Relaxed surfaces of GaTlF6 (R-3)

Miller indices refer to the conventional cell with roughly a = 5.2 Å, c = 14.1 Å. A slab's termination, or an adsorbate's site, needn't be the most stable one. Unless it was free, the lattice is the bulk crystal's, which may come from another functional.

A (01-12) slab (18 F, 3 Ga and 3 Tl atoms), relaxed in r2SCAN+rVV10:
24
Lattice="5.0853 0 0 0 5.5835 0 0 0 25.3285" pbc="T T F"
F 0.696 0.709 7.318
F 4.061 2.56 8.363
F 3.398 5.522 8.421
Ga 4.987 0.927 8.873
Tl 2.444 3.755 9.077
F 1.399 1.978 9.544
F 0.678 4.848 9.55
F 4.291 1.17 10.631
F 3.385 3.987 11.017
F 1.737 0.257 12.076
F 1.04 3.238 12.053
Tl 0 1.428 12.664
Ga 2.543 4.22 12.664
F 3.348 2.599 13.252
F 4.045 5.202 13.276
F 1.7 4.452 14.311
F 0.794 1.686 14.698
F 3.686 0.878 15.784
F 4.407 3.591 15.779
Tl 2.641 4.684 16.251
Ga 0.098 1.929 16.455
F 1.688 2.918 16.908
F 1.024 0.296 16.965
F 4.389 2.147 18.01

A (11-26) slab (42 F, 7 Ga and 7 Tl atoms), relaxed in r2SCAN+rVV10:
56
Lattice="7.5522 0 0 -3.4242 8.1152 0 0 0 25.4043" pbc="T T F"
F 1.723 7.539 6.118
F 3.342 0.965 7.181
Ga 5.274 0.518 7.444
F 7.171 0.233 7.591
F 1.366 3.196 7.647
F 5.577 2.292 7.672
F 4.238 4.996 7.742
Tl 1.51 1.06 8.168
F -0.454 4.571 9.143
F 4.79 0.104 9.178
Tl 4.965 3.861 9.203
F -1.553 7.3 9.168
Ga 1.195 3.817 9.442
F 2.046 5.482 9.484
F 2.903 2.907 9.642
F 0.399 2.077 9.686
F 3.826 7.77 10.635
F 5.606 2.61 10.812
F 4.871 5.384 10.818
Ga -1.986 7.09 11.008
Tl 1.816 7.063 10.989
F 2.118 0.731 11.238
F 1.092 3.881 11.339
F -0.231 6.445 11.32
F 4.855 0.609 12.339
F 2.516 5.78 12.567
F -0.28 1.625 12.732
Tl 1.759 2.336 12.702
Ga 5.536 2.336 12.702
F 3.799 3.047 12.672
F -2.421 7.007 12.838
F -1.336 4.062 13.065
F 2.427 0.791 14.065
F 0.326 6.341 14.085
F 1.401 3.94 14.167
Tl -1.722 5.724 14.415
Ga 2.081 5.696 14.396
F 5.465 2.062 14.592
F 2.776 7.403 14.586
F 3.821 5.017 14.769
F 3.12 2.595 15.718
F 0.616 1.764 15.762
F -1.952 7.305 15.921
Ga 2.324 0.855 15.962
Tl 6.106 0.81 16.202
F -1.271 4.567 16.226
F 1.648 5.486 16.236
F 3.973 0.101 16.261
Tl 2.009 3.612 17.237
F 5.494 2.379 17.732
F 3.409 7.791 17.662
F 2.153 1.475 17.757
F 3.9 4.439 17.813
Ga 5.797 4.154 17.961
F 0.177 3.706 18.224
F -1.628 5.248 19.286

A (10-14) slab (24 F, 4 Ga and 4 Tl atoms), relaxed in r2SCAN+rVV10:
32
Lattice="5.0853 0 0 0 7.5522 0 0 0 24.805" pbc="T T F"
F 3.709 5.677 6.907
F 0.983 2.068 7.074
Tl 5.014 5.181 8.315
Ga 0.071 1.473 8.437
F 0.729 7.26 8.355
F 4.251 3.134 8.58
F 3.562 0.729 9.087
F 1.701 4.556 9.294
F 0.885 1.788 10.079
F 3.999 5.551 10.248
Ga 2.461 4.853 11.039
F 1.739 6.602 11.026
Tl 2.652 1.02 11.064
F 3.215 3.126 11.13
F 0.891 4.199 11.83
F 4.435 0.334 12.038
F 3.193 5.201 12.767
F 1.652 1.337 12.975
F 4.413 2.41 13.675
Tl 4.976 4.515 13.741
Ga 0.081 0.683 13.766
F 0.804 6.486 13.779
F 3.629 7.537 14.557
F 1.657 3.747 14.726
F 0.841 0.979 15.511
F 4.066 4.806 15.718
F 3.376 2.402 16.224
Ga 2.472 4.062 16.368
Tl 2.614 0.354 16.49
F 1.814 5.828 16.45
F 1.559 3.467 17.731
F 3.919 7.411 17.898

A (01-12) slab (30 F, 5 Ga and 5 Tl atoms), relaxed in r2SCAN+rVV10 with the first 14 atoms held:
40
Lattice="5.0853 0 0 0 5.5835 0 0 0 32.8206" pbc="T T F"
F 3.295 2.558 13.246
F 4.104 5.144 13.274
F 1.734 4.459 14.383
F 0.809 1.664 14.692
F 3.524 0.979 15.8
F 4.333 3.565 15.829
Ga 0 1.904 16.41
Tl 2.543 4.696 16.41
F 0.752 0.243 16.992
F 1.561 2.829 17.02
F 4.277 2.143 18.129
F 3.351 4.932 18.438
F 0.982 4.247 19.546
F 1.79 1.249 19.575
F 0.684 0.719 7.345
F 4.031 2.559 8.386
F 3.378 5.516 8.438
Ga 4.96 0.929 8.891
Tl 2.419 3.757 9.111
F 1.366 1.983 9.583
F 0.654 4.853 9.577
F 4.258 1.164 10.649
F 3.357 3.978 11.047
F 1.75 0.253 12.132
F 1.013 3.255 12.114
Tl 5.069 1.42 12.666
Ga 2.545 4.214 12.717
Ga 2.541 5.177 20.104
Tl 0.016 2.388 20.154
F 4.072 0.553 20.706
F 3.335 3.555 20.688
F 1.728 5.413 21.773
F 0.827 2.643 22.172
F 3.719 1.825 23.238
F 4.431 4.539 23.244
Tl 2.666 0.051 23.709
Ga 0.125 2.879 23.929
F 1.055 1.249 24.434
F 1.707 3.875 24.383
F 4.402 3.089 25.476
